Relaxed structures: InNbO4

In InNbO4, one In atom in 4 was replaced by Si, Zn or Ge. All runs used one cell of 24 atoms, in which the atoms and the lattice relaxed.

Si substituting for In in InNbO4 (Pnc2), 1 in 4, spin-polarized, relaxed in r2SCAN:
24
Lattice="-5.1517 4.8053 0 5.0426 4.6862 0 -0.0546 4.7458 -5.6531" pbc="T T T"
Si -0.055 4.746 -5.627
O -3.682 8.493 -5.413
O 3.464 10.49 -5.413
O 1.626 8.342 -5.277
O -1.844 10.641 -5.277
O 0.755 5.673 -4.203
O -1.231 8.408 -4.172
O 4.179 8.505 -4.203
O 1.013 10.575 -4.172
Nb 2.544 9.43 -3.68
Nb -2.763 9.553 -3.68
In -0.097 7.232 -2.858
In -0.121 11.751 -2.858
O 3.194 5.962 -2.515
O 1.74 8.215 -2.515
O -1.812 6.029 -2.443
O -3.449 8.268 -2.443
O -1.046 3.391 -1.313
O 0.937 6.1 -1.313
O -4.363 5.926 -1.065
O -0.898 8.371 -1.065
Nb -2.63 7.148 -0.799
Nb 2.467 7.089 -0.703
In -0.055 4.746 -0.067

Si substituting for In in InNbO4 (Pnc2), 1 in 4, spin-polarized, relaxed in PBEsol:
24
Lattice="-5.151 4.8055 0 5.0059 4.6479 0 -0.0725 4.7267 -5.6526" pbc="T T T"
Si -0.073 4.727 -5.609
O -3.717 8.489 -5.411
O 3.427 10.417 -5.411
O 1.591 8.254 -5.252
O -1.881 10.653 -5.252
O 0.724 5.657 -4.207
O -1.278 8.364 -4.198
O 4.137 8.444 -4.207
O 0.988 10.543 -4.198
Nb 2.513 9.39 -3.693
Nb -2.803 9.517 -3.693
In -0.112 7.205 -2.885
In -0.178 11.701 -2.885
O 3.148 5.914 -2.496
O 1.713 8.187 -2.496
O -1.837 6.02 -2.412
O -3.459 8.239 -2.412
O -1.045 3.378 -1.322
O 0.9 6.076 -1.322
O -4.326 5.939 -1.064
O -0.97 8.319 -1.064
Nb -2.648 7.129 -0.813
Nb 2.43 7.051 -0.699
In -0.073 4.727 -0.069

Zn substituting for In in InNbO4 (Pnc2), 1 in 4, spin-polarized, relaxed in r2SCAN:
24
Lattice="-5.2236 4.8473 0 5.1539 4.7724 0 -0.0349 4.8098 -5.7236" pbc="T T T"
O 1.697 8.437 -5.37
O -3.477 8.485 -5.398
O -1.836 10.802 -5.37
O 3.338 10.755 -5.398
O 0.92 5.805 -4.189
O 4.164 8.588 -4.189
O -1.096 8.614 -4.145
O 0.956 10.626 -4.145
Nb -2.716 9.622 -3.69
Nb 2.576 9.618 -3.69
In -0.047 7.263 -2.919
In -0.092 11.977 -2.919
O 3.321 6.032 -2.569
O 1.763 8.36 -2.569
O -1.819 6.09 -2.503
O -3.474 8.377 -2.503
O -1.025 3.432 -1.316
O 0.955 6.188 -1.316
O -4.238 6.171 -1.228
O -1.055 8.296 -1.228
Nb -2.647 7.233 -0.763
Nb 2.542 7.196 -0.776
In -0.035 4.81 -0.069
Zn 0 0 0

Zn substituting for In in InNbO4 (Pnc2), 1 in 4, spin-polarized, relaxed in PBEsol:
24
Lattice="-5.2006 4.8332 0 5.1515 4.7804 0 -0.0246 4.8068 -5.7151" pbc="T T T"
O 1.723 8.44 -5.354
O -3.454 8.487 -5.39
O 3.356 10.741 -5.39
O -1.822 10.788 -5.354
O 0.924 5.811 -4.172
O -1.085 8.604 -4.154
O 4.178 8.583 -4.172
O 0.987 10.623 -4.154
Nb -2.707 9.638 -3.682
Nb 2.609 9.589 -3.682
In -0.042 7.26 -2.917
In -0.056 11.967 -2.917
O 3.327 6.04 -2.548
O -1.808 6.072 -2.497
O -3.442 8.375 -2.497
O 1.775 8.354 -2.548
O -1.019 3.426 -1.31
O 0.97 6.188 -1.31
O -4.213 6.176 -1.233
O -1.037 8.271 -1.233
Nb -2.625 7.223 -0.777
Nb 2.551 7.197 -0.767
In -0.025 4.807 -0.068
Zn -0.049 9.614 -0.033

Ge substituting for In in InNbO4 (Pnc2), 1 in 4, relaxed in r2SCAN:
24
Lattice="-5.1841 4.8115 0 5.1014 4.7219 0 -0.0413 4.7667 -5.7348" pbc="T T T"
Ge -0.041 4.767 -5.708
O 1.682 8.368 -5.38
O -3.595 8.468 -5.438
O 3.43 10.599 -5.438
O -1.848 10.699 -5.38
O 0.843 5.728 -4.221
O -1.123 8.504 -4.178
O 4.175 8.528 -4.221
O 0.958 10.563 -4.178
Nb -2.718 9.537 -3.716
Nb 2.552 9.529 -3.716
In -0.054 7.217 -2.916
In -0.112 11.85 -2.916
O 3.258 5.976 -2.558
O 1.76 8.279 -2.558
O -1.82 6.055 -2.498
O -3.447 8.289 -2.498
O -1.029 3.412 -1.325
O 0.946 6.122 -1.325
O -4.29 6.04 -1.153
O -0.977 8.305 -1.153
Nb 2.509 7.128 -0.799
Nb -2.633 7.172 -0.793
In -0.041 4.767 -0.063

Ge substituting for In in InNbO4 (Pnc2), 1 in 4, relaxed in PBEsol:
24
Lattice="-5.1834 4.7998 0 5.1176 4.7286 0 -0.0329 4.7642 -5.733" pbc="T T T"
Ge -0.033 4.764 -5.713
O -3.553 8.448 -5.427
O 1.707 8.369 -5.373
O 3.421 10.609 -5.427
O -1.839 10.688 -5.373
O 0.871 5.728 -4.213
O -1.102 8.505 -4.175
O 4.181 8.529 -4.213
O 0.97 10.552 -4.175
Nb -2.697 9.53 -3.711
Nb 2.565 9.527 -3.711
In -0.044 7.206 -2.918
In -0.088 11.851 -2.918
O -1.816 6.043 -2.501
O 3.278 5.98 -2.548
O -3.433 8.286 -2.501
O 1.774 8.277 -2.548
O -1.027 3.407 -1.323
O 0.961 6.121 -1.323
O -4.255 6.059 -1.178
O -0.994 8.269 -1.178
Nb 2.526 7.128 -0.805
Nb -2.625 7.164 -0.793
In -0.033 4.764 -0.066
